Relaxed structures from a DFT study of Si on N's site in InAl7N8 (Cm)

They can include metastable forms and reference structures, such as a clean host or a free molecule. Learned potentials proposed many of the starting structures, and made any amorphous part.

A periodic cell (Al56In8N63Si, charge +4, atomic moments summing to 0.5 μB), relaxed in r2SCAN:
128
Lattice="-10.1702 -6.3149 -0.003 10.1702 -6.3149 0.003 0.0301 -6.3149 10.9582" pbc="T T T"
N 1.987 -9.475 0.009
N -7.905 -6.344 0.024
N 2.127 -6.322 0.012
Al 5.082 -6.338 0.033
N 7.059 -6.319 0.036
N -2.898 -3.185 0.046
N 1.941 -3.205 0.008
N -2.925 -9.211 0.112
Si -3.426 -7.349 0.265
N -5.086 -7.604 0.896
Al -2.567 -11.125 0.983
N -0.69 -10.859 1.013
Al 2.527 -10.944 1.036
Al -8.15 -7.96 0.963
Al 2.59 -7.881 0.962
Al 7.707 -7.895 0.975
N 4.473 -7.784 1.021
N 4.466 -4.864 1.04
N -5.779 -4.789 1.036
Al 2.566 -4.78 0.976
N -0.597 -4.637 1.042
N -0.49 -1.663 0.997
N -0.358 -8.032 1.089
Al -2.42 -4.615 1.126
Al -1.911 -8.663 1.702
Al -0.025 -14.22 2.83
Al -5.069 -11.064 2.786
N -3.145 -11.046 2.784
Al -0.006 -11.023 2.774
N 1.894 -11.018 2.794
N -8.258 -7.913 2.789
Al -4.973 -7.857 2.799
N 2.051 -7.905 2.814
Al 5.113 -7.882 2.765
N 7.055 -7.887 2.761
Al -5.071 -4.767 2.76
N -3.154 -4.795 2.807
Al 0.066 -4.718 2.797
N 1.969 -4.717 2.777
Al 0.211 -7.842 2.853
N -3.09 -7.955 2.964
N -0.773 -9.417 3.438
N -5.773 -6.335 3.496
N 4.449 -6.311 3.541
N -0.695 -3.169 3.526
N -5.612 -9.445 3.644
Al -2.478 -12.645 3.678
N -0.565 -12.607 3.667
Al 2.513 -12.624 3.669
Al -7.532 -9.471 3.663
Al 2.664 -9.476 3.689
N 4.57 -9.489 3.673
Al 7.59 -9.481 3.696
Al -2.415 -6.334 3.728
N -0.503 -6.303 3.693
Al 2.576 -6.298 3.695
Al -2.652 -9.555 3.89
In -5.046 -12.637 5.507
N -2.935 -12.634 5.496
Al 0.019 -12.628 5.525
N 1.962 -12.633 5.502
In -10.112 -9.475 5.481
N -8.003 -9.463 5.478
In 0.019 -9.471 5.463
N 2.124 -9.489 5.481
Al 5.105 -9.484 5.527
N 7.048 -9.487 5.515
In -5.049 -6.31 5.474
N -2.939 -6.312 5.53
Al 0.028 -6.305 5.547
N 1.972 -6.312 5.522
Al -5.114 -9.465 5.553
N -3.163 -9.502 5.643
Al -2.494 -14.232 6.393
Al 2.585 -14.201 6.441
Al 2.58 -11.062 6.435
Al -7.593 -11.04 6.423
Al 2.57 -7.911 6.412
N -0.622 -14.097 6.49
N -0.635 -11.16 6.486
Al -2.512 -11.081 6.476
Al 7.664 -11.046 6.461
N -5.725 -10.941 6.497
N 4.459 -10.94 6.504
N -5.711 -7.99 6.507
N 4.44 -8.024 6.486
Al -2.516 -7.883 6.48
N -0.639 -7.787 6.483
N -0.633 -4.838 6.495
N -3.17 -14.267 8.184
Al 0.05 -14.195 8.22
Al 0.033 -11.079 8.221
N 1.936 -11.087 8.242
N -8.258 -11.047 8.23
Al -5.087 -11.031 8.232
Al 5.113 -11.041 8.239
Al 10.183 -11.045 8.219
Al -5.054 -7.906 8.243
Al 0 -7.902 8.218
N 1.901 -7.911 8.22
Al 5.078 -7.917 8.215
N 1.949 -14.191 8.251
N -3.17 -11.065 8.282
N 7.036 -11.01 8.303
N -3.134 -7.919 8.287
Al -2.551 -12.684 8.959
Al -7.638 -12.644 8.986
N -0.692 -12.644 9.001
N -5.738 -9.472 9.011
N 4.399 -9.469 9.005
N -0.656 -6.313 8.987
Al -2.43 -15.754 9.124
Al 2.553 -15.783 9.112
N -5.732 -12.629 9.076
Al 2.637 -12.634 9.139
Al 7.609 -12.63 9.129
Al -2.462 -9.496 9.142
N -0.551 -9.496 9.133
Al 2.504 -9.493 9.097
N -0.534 -15.774 9.157
N 4.561 -12.625 9.16
In 0.02 -18.846 10.917
Al 0.132 -15.769 10.943
Al -5.884 -12.573 10.929
In 0.033 -12.645 10.95
Al -0.006 -9.523 10.944
In -5.001 -9.468 10.953
In 5.019 -9.518 10.953

A periodic cell (Al28In4N31Si, charge +3, atomic moments summing to 1 μB), relaxed in r2SCAN:
64
Lattice="-5.0701 6.3149 5.4776 5.0701 6.3149 -5.4776 -5.1002 6.3149 -5.4806" pbc="T T T"
Al -0.04 11.025 -8.131
N -0.71 9.434 -7.405
Al -2.596 9.45 -7.28
Al -2.513 12.629 -7.317
N -0.607 12.629 -7.285
Al -2.595 15.808 -7.278
In 0.018 9.432 -5.46
N -3.207 9.477 -5.479
N 2.126 9.543 -5.471
In -5.059 12.629 -5.484
N -2.956 12.629 -5.491
N -3.208 15.78 -5.478
Al -0.992 6.315 -5.373
In 4.955 6.313 -5.377
Al -5.125 9.526 -5.434
Al -5.126 15.732 -5.434
Al -2.522 11.017 -4.633
Al -2.523 14.24 -4.633
N -0.663 11.154 -4.476
N -0.809 7.844 -4.394
N -5.731 8.044 -4.43
Al -2.68 8.011 -4.443
Al 2.59 8.13 -4.399
N -5.718 10.979 -4.395
N -5.719 14.279 -4.395
N -5.732 17.214 -4.43
Al 0.017 10.919 -2.778
N -3.055 10.997 -2.797
N -3.056 14.262 -2.797
N -3.227 4.715 -2.666
N 1.893 4.734 -2.694
Al -0.036 4.776 -2.703
Al -5.11 7.919 -2.653
N -3.227 7.914 -2.666
Al -0.036 7.852 -2.703
N 1.894 7.895 -2.694
Al -4.979 11.016 -2.689
Al -4.98 14.242 -2.689
Al -2.21 12.629 -2.376
N -0.363 12.63 -1.994
N -0.726 6.314 -1.935
N -5.78 9.51 -1.928
Al -8.33 12.628 -1.875
Al -2.468 3.186 -1.817
N -0.574 3.187 -1.787
Al -2.614 6.314 -1.804
Al -2.468 9.443 -1.818
N -0.574 9.442 -1.787
N -5.096 12.629 -1.507
Si -3.597 12.628 -0.437
Al -5.082 6.313 0.038
N -3.141 6.315 0.044
N -2.944 9.4 0.006
In -5.053 9.51 0.018
N -7.999 12.629 -0.005
Al -2.49 4.789 0.965
N -5.734 7.788 1
Al -2.49 7.84 0.966
Al -7.752 10.933 1.035
Al -2.481 10.813 1.079
N -5.88 11.1 1.083
N -3.166 4.701 2.737
N -3.167 7.926 2.738
Al -5.054 8.025 2.698

A periodic cell (Al28In4N31Si, charge +2, atomic moments summing to 0.5 μB), relaxed in r2SCAN:
64
Lattice="-5.0701 6.3149 5.4776 5.0701 6.3149 -5.4776 -5.1002 6.3149 -5.4806" pbc="T T T"
Al 0.008 11.053 -8.147
N -0.728 9.48 -7.436
Al -2.612 9.451 -7.268
Al -2.501 12.651 -7.302
N -0.591 12.651 -7.303
N -2.881 6.336 -5.486
Al -0.84 6.334 -5.495
Al -5.095 9.526 -5.476
N -3.175 9.492 -5.466
In 0.027 9.464 -5.488
N 2.133 9.532 -5.474
In -5.065 12.651 -5.495
N -2.961 12.652 -5.48
Al -0.034 12.651 -5.453
Al -5.098 15.775 -5.474
N -3.177 15.812 -5.464
Si 1.7 6.34 -5.427
Al -2.527 11.049 -4.598
Al -2.529 14.253 -4.597
Al -2.639 7.988 -4.468
N -5.757 10.966 -4.493
N -0.66 11.168 -4.494
N -5.758 14.335 -4.492
N -0.744 7.843 -4.441
N -5.632 8.053 -4.445
N -5.634 17.249 -4.444
Al 2.714 8.22 -4.311
N -3.184 11.025 -2.793
Al -0.002 11.05 -2.764
Al -5.114 11.053 -2.756
Al -5.115 14.249 -2.756
N -3.185 14.279 -2.792
N -3.176 4.737 -2.671
N 1.909 4.736 -2.654
Al -0.018 4.777 -2.721
Al -5.059 7.932 -2.669
N -3.174 7.938 -2.671
Al -0.017 7.897 -2.722
N 1.911 7.94 -2.655
Al -2.492 12.652 -2.223
N -0.694 6.337 -1.965
N -5.798 9.506 -1.961
N -0.65 12.652 -2.003
Al -7.68 12.65 -1.944
N -5.766 12.65 -1.901
Al -2.476 3.171 -1.829
N -0.572 3.174 -1.826
Al -2.578 6.337 -1.817
Al -7.681 9.538 -1.785
Al -2.476 9.503 -1.827
N -0.572 9.499 -1.826
In -0.011 0.021 -0.016
N -3.158 6.336 0.012
In -5.043 9.522 -0.012
N -2.939 9.456 0.004
Al -2.523 4.806 0.93
Al -2.524 7.868 0.93
N -5.731 7.819 0.982
Al -7.709 11 1.012
N -5.814 11.142 1.037
Al -2.36 10.771 1.165
N -3.179 4.757 2.729
Al -5.073 7.939 2.712
N -3.179 7.914 2.73

A periodic cell (Al56In8N63Si, charge +5), relaxed in r2SCAN:
128
Lattice="-10.1702 -6.3149 -0.003 10.1702 -6.3149 0.003 0.0301 -6.3149 10.9582" pbc="T T T"
Al -0.003 -9.494 0.032
N 1.916 -9.456 0.011
Al -5.85 -6.314 0.015
In 0.019 -6.316 0.012
Al 5.06 -6.315 0.031
N 7.012 -6.315 0.019
N 1.917 -3.174 0.011
Al -0.003 -3.136 0.032
Al -2.542 -11.091 0.957
Al 2.481 -10.976 0.997
N -0.656 -10.948 1.005
Al -2.46 -8.099 1.047
Al -7.689 -7.968 0.993
N -0.641 -8.01 1.002
Al 2.551 -7.884 0.955
Al 7.628 -7.854 0.96
N -5.802 -7.823 1.019
N 4.423 -7.775 1.008
N 4.423 -4.854 1.008
N -5.803 -4.806 1.02
Al 2.551 -4.746 0.955
N -0.641 -4.62 1.001
Al -2.459 -4.53 1.048
N -0.656 -1.682 1.005
Al 5.045 -11.076 2.743
Al -5.125 -7.869 2.74
N -3.198 -7.86 2.72
N -3.198 -4.77 2.72
N -3.185 -11.072 2.781
Al -0.031 -11.028 2.754
N 1.869 -11.033 2.778
N -8.301 -7.911 2.775
Al 0.009 -7.906 2.773
N 1.904 -7.912 2.759
Al 5.057 -7.88 2.751
N 6.986 -7.873 2.784
Al 10.139 -7.917 2.756
Al 5.057 -4.75 2.75
Al 0.009 -4.723 2.773
N 1.904 -4.718 2.758
N -0.739 -9.47 3.525
N -5.807 -6.315 3.507
N 4.38 -6.315 3.519
N -0.739 -3.16 3.525
Al 2.486 -12.63 3.636
Al -7.597 -9.471 3.643
N -5.682 -9.463 3.644
Al -2.623 -9.456 3.625
Al 2.573 -9.473 3.647
N 4.489 -9.481 3.647
Al 7.547 -9.489 3.628
Al -2.488 -6.315 3.636
Al 2.486 -6.315 3.645
Al -2.503 -12.63 3.66
N -0.6 -12.63 3.663
N -0.576 -6.315 3.653
Al 0.06 -12.63 5.413
N 6.952 -9.588 5.448
N -3.218 -9.357 5.444
N 1.928 -12.63 5.502
N -8.059 -9.453 5.486
In 0.011 -9.465 5.466
N 2.111 -9.492 5.489
Al 4.994 -9.525 5.482
Al -5.176 -9.42 5.479
In -5.075 -6.315 5.458
N -2.968 -6.315 5.453
Al -0.003 -6.315 5.503
N 1.956 -6.315 5.505
In 5.045 -6.315 5.464
In 0.012 -3.166 5.466
N -2.934 -12.63 5.621
Al -2.73 -14.415 6.309
Al -2.731 -10.845 6.309
Al 2.564 -14.2 6.434
Al 2.564 -11.059 6.434
Al 7.64 -11.103 6.428
Al -7.612 -11.039 6.415
Al 2.558 -7.907 6.418
Al -2.53 -7.842 6.425
N -0.748 -14.058 6.537
N -0.748 -11.201 6.538
N 4.42 -10.961 6.5
N -5.699 -10.917 6.482
N -5.751 -7.983 6.497
N 4.471 -8.028 6.485
N -0.656 -7.789 6.484
N -0.656 -4.841 6.484
Al -1.66 -12.63 7.312
N 1.919 -14.187 8.246
Al 5.092 -14.221 8.229
N 1.919 -11.073 8.246
N -8.261 -11.049 8.216
Al -5.126 -11.046 8.236
Al 5.092 -11.039 8.23
N 7.014 -11.014 8.233
N -3.156 -7.931 8.229
Al 0 -7.865 8.22
N 1.91 -7.896 8.219
Al 5.044 -7.899 8.239
Al 0 -4.766 8.22
Al 0.07 -14.299 8.281
N -3.108 -14.078 8.27
N -3.108 -11.182 8.27
Al 0.07 -10.961 8.282
Al -7.649 -12.63 9.035
N -0.829 -12.63 8.981
N -5.758 -9.481 8.993
N 4.413 -9.464 8.996
N -0.679 -6.315 9.007
Al -2.46 -15.815 9.148
Al 2.523 -15.794 9.13
N -5.701 -12.63 9.104
Al 2.632 -12.63 9.135
N 4.536 -12.63 9.139
Al 7.592 -12.63 9.135
Al 2.523 -9.466 9.131
Al -2.46 -9.444 9.148
N -0.564 -15.807 9.152
N -0.563 -9.453 9.152
Si -2.726 -12.631 9.421
In -10.099 -12.63 10.949
N -7.908 -12.63 10.948
N 2.127 -12.63 10.947
N -2.95 -15.81 10.953
In 5.102 -15.777 10.958
N -2.951 -9.45 10.953
In 5.103 -9.483 10.958

A periodic cell (Al28In4N31Si, charge +5), relaxed in r2SCAN:
64
Lattice="-5.0701 6.3149 5.4776 5.0701 6.3149 -5.4776 -5.1002 6.3149 -5.4806" pbc="T T T"
Al -0.036 10.975 -8.181
N -0.749 9.416 -7.458
Al -2.63 9.407 -7.339
Al 2.581 9.398 -7.312
Al -2.523 12.559 -7.344
N -0.633 12.567 -7.321
Al -2.835 15.749 -7.116
N -3.198 9.436 -5.494
In -0.022 9.402 -5.522
N -3.014 12.591 -5.518
Al -0.11 12.614 -5.489
N 2.153 9.293 -5.358
N -3.263 15.727 -5.371
Si 2.423 7.551 -4.709
Al -2.54 11.011 -4.599
N -0.733 7.773 -4.481
Al -2.604 7.924 -4.524
N -5.876 7.964 -4.483
N -5.863 10.834 -4.48
N -0.653 11.113 -4.515
N -5.801 14.247 -4.48
Al -2.582 14.15 -4.538
N -5.73 17.239 -4.473
N 1.966 7.878 -2.91
Al -0.039 4.711 -2.77
Al -0.045 7.823 -2.779
N -3.176 11.002 -2.755
Al -0.033 10.984 -2.779
N -3.204 4.654 -2.653
N 1.873 4.71 -2.74
Al -5.069 7.773 -2.684
N -3.212 7.891 -2.744
Al -5.056 11.066 -2.711
Al -5.131 14.183 -2.744
N -3.206 14.176 -2.712
Al -2.502 12.597 -2.07
N -0.711 6.272 -1.996
N -5.907 9.42 -2.049
Al -7.644 12.586 -1.957
N -0.659 12.576 -1.987
N -0.595 3.108 -1.867
Al -2.598 6.293 -1.886
Al -2.48 9.44 -1.86
N -5.727 12.585 -1.864
N -0.537 9.412 -1.836
Al 0.031 3.129 -0.117
N -3.229 6.383 -0.076
In -0.019 6.273 -0.037
In -5.096 9.437 -0.047
Al -0.09 9.404 0.049
N -2.985 9.492 -0.048
In -10.113 12.57 -0.042
N -7.955 12.573 -0.031
Al -5.835 12.576 -0.005
Al -2.718 4.903 0.793
Al -2.565 7.888 0.91
N -5.786 7.759 0.962
Al -7.693 10.94 1.03
Al -2.463 10.881 1.049
N -5.817 11.065 0.993
Al -1.683 3.094 1.793
N -3.139 4.611 2.655
N -3.2 7.832 2.705
Al -5.092 7.852 2.685

A periodic cell (Al56In8N63Si, charge +5), relaxed in r2SCAN:
128
Lattice="-10.1702 -6.3149 -0.003 10.1702 -6.3149 0.003 0.0301 -6.3149 10.9582" pbc="T T T"
Al 0.006 -9.477 0.012
N -2.947 -9.428 0.012
N 1.935 -9.449 0.02
N -7.946 -6.331 0.008
Al -5.839 -6.319 0.011
N 2.131 -6.302 0.012
N 1.915 -3.178 0.022
N -2.908 -3.271 0.142
Al 7.457 -7.678 0.846
Si -2.651 -5.019 0.799
Al -2.516 -11.016 0.953
N -0.625 -10.957 1.008
Al 2.484 -10.973 1
Al -7.651 -7.976 1.002
N -0.602 -7.999 1.032
Al 2.579 -7.883 0.954
N -5.779 -7.818 1.037
N 4.484 -7.772 0.991
N -5.792 -4.81 1.026
N 4.438 -4.822 1.016
Al 2.58 -4.742 0.96
N -0.772 -4.622 1.031
N -0.733 -1.752 1.027
Al -2.422 -8.065 1.109
Al -1.659 -3.177 1.826
N -3.096 -4.715 2.6
N -3.153 -11.079 2.749
N 7.063 -7.963 2.699
Al 5.068 -7.88 2.746
Al -5.118 -4.764 2.735
Al 0.049 -14.149 2.822
Al 0 -11.019 2.775
N 1.909 -11.027 2.787
N -8.268 -7.915 2.78
Al -5.098 -7.88 2.764
N -3.175 -7.867 2.779
Al 0.057 -7.935 2.787
N 1.959 -7.918 2.763
Al 0.073 -4.823 2.826
N 1.924 -4.726 2.76
Al 5.095 -4.749 2.754
N -0.709 -9.468 3.523
N -5.768 -6.309 3.515
N 4.418 -6.322 3.512
N -0.798 -3.181 3.467
Al -2.473 -12.616 3.661
N -0.569 -12.619 3.673
Al 2.511 -12.615 3.674
Al -7.551 -9.481 3.666
N -5.644 -9.474 3.661
Al -2.591 -9.493 3.687
Al 2.62 -9.474 3.67
N 4.589 -9.483 3.673
Al -2.453 -6.346 3.671
N -0.554 -6.346 3.674
Al 2.532 -6.331 3.666
Al 7.362 -9.466 3.869
In 0.012 -15.788 5.489
In -5.077 -12.622 5.483
N -2.96 -12.639 5.474
Al 0.004 -12.621 5.531
N 1.943 -12.632 5.503
In 5.095 -12.63 5.491
N -8.063 -9.467 5.464
Al -5.096 -9.468 5.517
N -3.147 -9.464 5.508
In 0.038 -9.471 5.481
N 2.153 -9.475 5.483
N -2.959 -6.294 5.468
Al 0.007 -6.325 5.537
N 1.948 -6.312 5.498
Al 5.007 -9.473 5.578
N 6.969 -9.474 5.621
Al -2.533 -14.192 6.45
Al 2.567 -14.206 6.43
Al 2.559 -11.058 6.437
Al -7.613 -11.042 6.415
Al -2.525 -11.035 6.396
Al -2.53 -7.888 6.432
Al 2.555 -7.892 6.426
N -0.659 -14.096 6.488
N -0.655 -11.161 6.492
Al 7.642 -11.07 6.472
N 4.427 -10.953 6.511
N -5.738 -10.931 6.486
N -5.728 -8.009 6.491
N 4.427 -7.985 6.512
N -0.657 -7.784 6.486
N -0.655 -4.848 6.483
Al 0.032 -14.206 8.223
N 1.927 -14.186 8.239
Al 5.086 -14.216 8.233
Al 0.035 -11.06 8.206
N 1.923 -11.064 8.245
Al 10.171 -11.055 8.231
N -8.266 -11.048 8.222
Al -5.107 -11.026 8.223
N -3.178 -11.018 8.245
Al 5.089 -11.029 8.24
Al -0.002 -7.874 8.209
N 1.899 -7.893 8.232
Al 5.071 -7.898 8.246
N -3.174 -14.2 8.27
N 7.012 -11.011 8.256
N -3.156 -7.912 8.275
Al -2.504 -12.603 8.906
Al -7.632 -12.626 9.025
N -0.673 -12.619 9.01
N -5.768 -9.469 9.001
N 4.402 -9.463 9.013
N -0.674 -6.32 9.021
Al -2.46 -15.773 9.132
N -0.552 -15.776 9.144
Al 2.505 -15.777 9.118
N -5.699 -12.618 9.119
Al 2.613 -12.626 9.113
N 4.52 -12.622 9.133
Al 7.597 -12.599 9.095
Al -2.463 -9.478 9.111
N -0.568 -9.478 9.123
Al 2.525 -9.476 9.104
In -5.031 -15.773 10.948
In 0.079 -12.652 10.94
In -10.091 -12.635 10.946
N 7.001 -12.516 10.92
In -5.07 -9.487 10.934
Al 0.082 -9.483 10.863
Al 5.039 -12.582 10.957

A periodic cell (Al28In4N31Si, charge +5), relaxed in r2SCAN:
64
Lattice="-5.0701 6.3149 5.4776 5.0701 6.3149 -5.4776 -5.1002 6.3149 -5.4806" pbc="T T T"
In -0.063 12.612 -10.894
Al -0.057 11.035 -8.121
N -0.751 9.482 -7.351
Al -2.624 9.469 -7.253
Al -2.539 12.613 -7.264
Al -2.623 15.756 -7.253
N -0.633 12.612 -7.218
N -2.854 6.298 -5.437
N -3.253 9.408 -5.44
In -0.06 9.491 -5.392
N 2.045 9.466 -5.422
N -3.02 12.613 -5.389
Al -0.059 12.613 -5.408
N -3.252 15.817 -5.44
Al -0.796 6.297 -5.325
Al -2.716 10.937 -4.62
Al -2.717 14.289 -4.617
N -0.761 7.839 -4.379
Al -2.64 7.938 -4.417
N -5.773 7.976 -4.408
Al 2.563 8.056 -4.367
N -5.765 10.915 -4.444
N -5.765 14.309 -4.445
N -5.773 17.247 -4.408
N -0.831 11.214 -4.3
Al -1.719 12.611 -3.167
Al -0.067 4.749 -2.662
N 1.859 4.744 -2.658
Al -0.066 7.849 -2.663
N 1.86 7.852 -2.66
Al -5.203 10.935 -2.718
Al -5.205 14.288 -2.718
N -3.235 4.66 -2.64
Al -5.126 7.874 -2.643
N -3.236 7.938 -2.641
Al 0.104 10.941 -2.634
N -3.194 11.201 -2.615
N -3.195 14.026 -2.613
N -0.392 12.613 -1.951
N -0.771 6.299 -1.923
N -5.819 9.427 -1.871
Al -2.511 3.122 -1.753
N -0.61 3.144 -1.761
Al -2.652 6.299 -1.785
Al -2.511 9.478 -1.755
N -0.609 9.454 -1.761
Al -7.788 12.613 -1.846
N -5.467 12.611 -1.728
Si -3.596 12.612 -1.462
In -0.048 6.297 0.008
Al -0.08 3.127 0.059
N -3.206 6.298 0.076
In -5.13 9.419 0.088
N -3.026 9.444 0.055
Al -0.08 9.469 0.058
Al -2.537 4.738 0.961
Al -2.537 7.857 0.962
Al -2.506 10.853 1.113
Al -7.711 10.972 1.061
N -5.831 11.07 1.099
N -5.901 7.696 1.179
N -3.1 4.696 2.777
N -3.101 7.9 2.777
Al -4.968 7.971 2.845

A periodic cell (Al56In8N63Si, charge +5), relaxed in r2SCAN:
128
Lattice="-10.1702 -6.3149 -0.003 10.1702 -6.3149 0.003 0.0301 -6.3149 10.9582" pbc="T T T"
Al 0.002 -9.48 0.037
In 5.093 -9.461 0.006
N 1.924 -9.45 0.012
In -10.135 -6.315 0.014
In -0.021 -6.315 0.016
Al 5.07 -6.315 0.029
N 7.03 -6.315 0.017
N 1.924 -3.18 0.012
In 5.094 -3.169 0.006
Al 0.001 -3.149 0.037
Al -5.869 -6.315 0.09
Al -2.533 -11.085 0.949
Al 2.483 -10.951 1.01
N -0.641 -10.942 1.015
Al -7.687 -7.994 1.007
N -0.651 -8.017 1.025
Al 2.551 -7.869 0.956
Al 7.637 -7.86 0.952
N -5.807 -7.843 1.037
N 4.427 -7.776 0.999
N 4.427 -4.853 0.999
N -5.808 -4.786 1.038
Al 2.551 -4.76 0.955
N -0.652 -4.612 1.024
N -0.641 -1.687 1.014
Al -2.465 -8.1 1.059
Al -2.465 -4.529 1.059
N -3.202 -7.863 2.735
Al 5.057 -7.881 2.738
N -3.202 -4.767 2.735
Al 5.057 -4.749 2.738
N -3.185 -11.065 2.76
Al 5.043 -11.073 2.76
Al -0.035 -11.033 2.776
N 1.866 -11.035 2.781
N -8.304 -7.909 2.777
Al -5.127 -7.871 2.757
Al 0.007 -7.909 2.785
N 1.902 -7.917 2.76
N 6.985 -7.879 2.763
Al 10.136 -7.911 2.778
Al 0.007 -4.72 2.784
N 1.902 -4.713 2.76
N -0.736 -9.474 3.546
N -5.817 -6.315 3.517
N 4.365 -6.315 3.49
N -0.736 -3.155 3.545
Al -2.513 -12.629 3.635
Al -7.6 -9.472 3.648
N -5.68 -9.468 3.646
Al -2.619 -9.466 3.633
N 4.49 -9.476 3.648
Al 7.551 -9.479 3.637
Al -2.485 -6.315 3.644
Al 2.475 -6.315 3.635
N -0.605 -12.63 3.692
Al 2.467 -12.63 3.656
Al 2.57 -9.473 3.651
N -0.578 -6.314 3.66
In 5.03 -6.315 5.434
In -0.005 -15.759 5.496
N -2.992 -12.629 5.525
Al -0.002 -12.629 5.49
N 1.906 -12.63 5.52
In -0.004 -9.499 5.496
N 2.097 -9.5 5.488
Al 5.019 -9.517 5.47
N 6.971 -9.544 5.467
N -8.074 -9.445 5.484
Al -5.152 -9.428 5.467
N -3.199 -9.4 5.463
In -5.053 -6.315 5.457
N -2.945 -6.315 5.466
Al -0.01 -6.314 5.503
N 1.943 -6.315 5.498
Al -2.664 -14.328 6.264
Al -2.664 -10.931 6.265
Al 2.589 -14.201 6.428
Al 2.59 -11.059 6.428
Al 7.652 -11.083 6.429
Al -7.635 -11.037 6.391
N -5.738 -10.923 6.448
Al -2.518 -7.861 6.427
Al 2.536 -7.907 6.394
N 4.45 -10.952 6.49
N -5.721 -7.993 6.488
N 4.433 -8.022 6.451
N -0.64 -7.794 6.492
N -0.64 -4.835 6.492
N -0.787 -14.028 6.602
N -0.787 -11.23 6.602
Al -1.706 -12.63 7.691
N 2.004 -14.214 8.234
Al 5.109 -14.207 8.228
N -8.222 -11.052 8.223
Al 5.109 -11.053 8.227
Al -5.137 -10.956 8.155
N 2.003 -11.045 8.233
N 7.035 -11.006 8.238
Al 5.033 -7.988 8.158
N -3.135 -7.938 8.235
Al 0.009 -7.877 8.226
N 1.949 -7.892 8.225
Al 0.009 -4.752 8.226
Al 0.163 -14.269 8.295
N -3.147 -14.059 8.268
N -3.146 -11.2 8.268
Al 0.163 -10.99 8.295
Al -7.724 -12.629 9.046
N -0.458 -12.63 8.965
N -5.738 -9.47 9.001
N 4.432 -9.474 9.003
N -0.64 -6.315 9.017
Al -2.43 -15.795 9.144
Al 2.549 -15.784 9.141
Al 2.641 -12.63 9.141
N 4.558 -12.63 9.141
Al 7.614 -12.63 9.138
Al -2.431 -9.464 9.144
N -0.531 -9.468 9.149
Al 2.549 -9.475 9.14
N -0.531 -15.791 9.15
N -5.415 -12.629 9.162
Si -3.535 -12.63 9.418
N -2.935 -15.801 10.945
N -7.862 -12.63 10.93
N -2.935 -9.459 10.945
N 2.126 -12.63 10.958

A periodic cell (Al56In8N63Si, charge +4, atomic moments summing to 0.5 μB), relaxed in r2SCAN:
128
Lattice="-10.1702 -6.3149 -0.003 10.1702 -6.3149 0.003 0.0301 -6.3149 10.9582" pbc="T T T"
N 1.984 -9.485 0.011
N -7.905 -6.348 0.026
N 2.129 -6.327 0.016
Al 5.068 -6.343 0.037
N 7.049 -6.328 0.04
In -5.035 -3.153 0.001
N 1.944 -3.21 0.013
N -2.927 -9.211 0.113
N -2.903 -3.195 0.051
Si -3.415 -7.369 0.276
N -5.085 -7.605 0.899
Al -2.582 -11.141 0.984
Al 2.529 -10.955 1.039
N -0.707 -10.849 1.02
Al -8.134 -7.964 0.975
Al 2.587 -7.886 0.972
Al 7.699 -7.903 0.978
N 4.462 -7.792 1.026
N 4.466 -4.864 1.042
N -5.78 -4.791 1.04
Al 2.563 -4.786 0.982
N -0.598 -4.638 1.047
N -0.498 -1.665 1.001
N -0.364 -8.036 1.094
Al -2.423 -4.63 1.127
Al -1.893 -8.722 1.716
Al -0.027 -14.222 2.83
Al -5.075 -11.066 2.789
N -3.146 -11.046 2.787
Al -0.01 -11.028 2.781
N 1.891 -11.024 2.794
N -8.26 -7.918 2.798
Al -4.968 -7.861 2.804
N 2.046 -7.909 2.815
Al 5.112 -7.886 2.769
N 7.05 -7.89 2.766
Al -5.071 -4.768 2.764
N -3.155 -4.798 2.813
Al 0.063 -4.72 2.802
N 1.966 -4.719 2.783
Al 0.207 -7.839 2.857
N -3.084 -7.966 2.961
N -0.773 -9.42 3.444
N -5.773 -6.337 3.497
N 4.446 -6.313 3.545
N -0.696 -3.17 3.53
N -5.613 -9.449 3.649
Al -2.481 -12.65 3.684
N -0.568 -12.611 3.671
Al 2.514 -12.631 3.673
Al -7.532 -9.475 3.671
Al 2.659 -9.482 3.692
N 4.564 -9.493 3.677
Al 7.589 -9.484 3.7
Al -2.416 -6.34 3.729
N -0.503 -6.305 3.699
Al 2.573 -6.301 3.698
Al -2.656 -9.557 3.9
In -5.048 -12.642 5.511
N -2.938 -12.637 5.499
Al 0.017 -12.631 5.529
N 1.961 -12.636 5.504
In -10.114 -9.48 5.486
N -8.005 -9.467 5.485
In 0.019 -9.474 5.47
N 2.122 -9.493 5.484
Al 5.101 -9.487 5.529
N 7.044 -9.492 5.518
In -5.053 -6.314 5.478
N -2.941 -6.319 5.534
N 1.968 -6.317 5.524
Al -5.118 -9.469 5.559
Al 0.025 -6.308 5.553
N -3.166 -9.507 5.651
Al -2.497 -14.237 6.396
Al 2.583 -14.205 6.447
Al 2.578 -11.066 6.439
Al -7.596 -11.046 6.429
Al 2.567 -7.914 6.417
N -0.624 -14.101 6.493
N -0.638 -11.163 6.49
Al -2.514 -11.087 6.485
Al 7.66 -11.051 6.465
N -5.729 -10.946 6.5
N 4.456 -10.945 6.507
N -5.714 -7.992 6.512
N 4.436 -8.028 6.489
Al -2.519 -7.888 6.488
N -0.641 -7.79 6.49
N -0.637 -4.843 6.502
N -3.173 -14.274 8.185
Al 0.046 -14.197 8.223
N -8.262 -11.052 8.234
Al 0.03 -11.083 8.227
N 1.932 -11.091 8.245
Al -5.089 -11.035 8.235
Al 5.11 -11.045 8.242
Al 10.18 -11.049 8.224
Al -5.057 -7.908 8.248
Al -0.002 -7.905 8.226
N 1.899 -7.915 8.226
Al 5.078 -7.92 8.217
N 1.947 -14.196 8.255
N -3.173 -11.068 8.288
N 7.033 -11.017 8.307
N -3.137 -7.924 8.293
Al -2.556 -12.691 8.968
Al -7.641 -12.647 8.994
N -0.693 -12.647 9.005
N -5.742 -9.476 9.014
N 4.397 -9.472 9.007
N -0.659 -6.315 8.999
Al -2.433 -15.758 9.127
Al 2.547 -15.787 9.12
N -5.733 -12.633 9.079
Al 2.631 -12.64 9.143
Al 7.608 -12.636 9.136
Al -2.464 -9.501 9.149
N -0.553 -9.498 9.14
Al 2.502 -9.498 9.097
N -0.536 -15.776 9.16
N 4.555 -12.628 9.162
In 0.016 -18.846 10.932
Al 0.132 -15.767 10.943
Al -5.875 -12.572 10.929
Al -0.007 -9.523 10.95
In 0.035 -12.646 10.953
In 5.015 -9.514 10.956
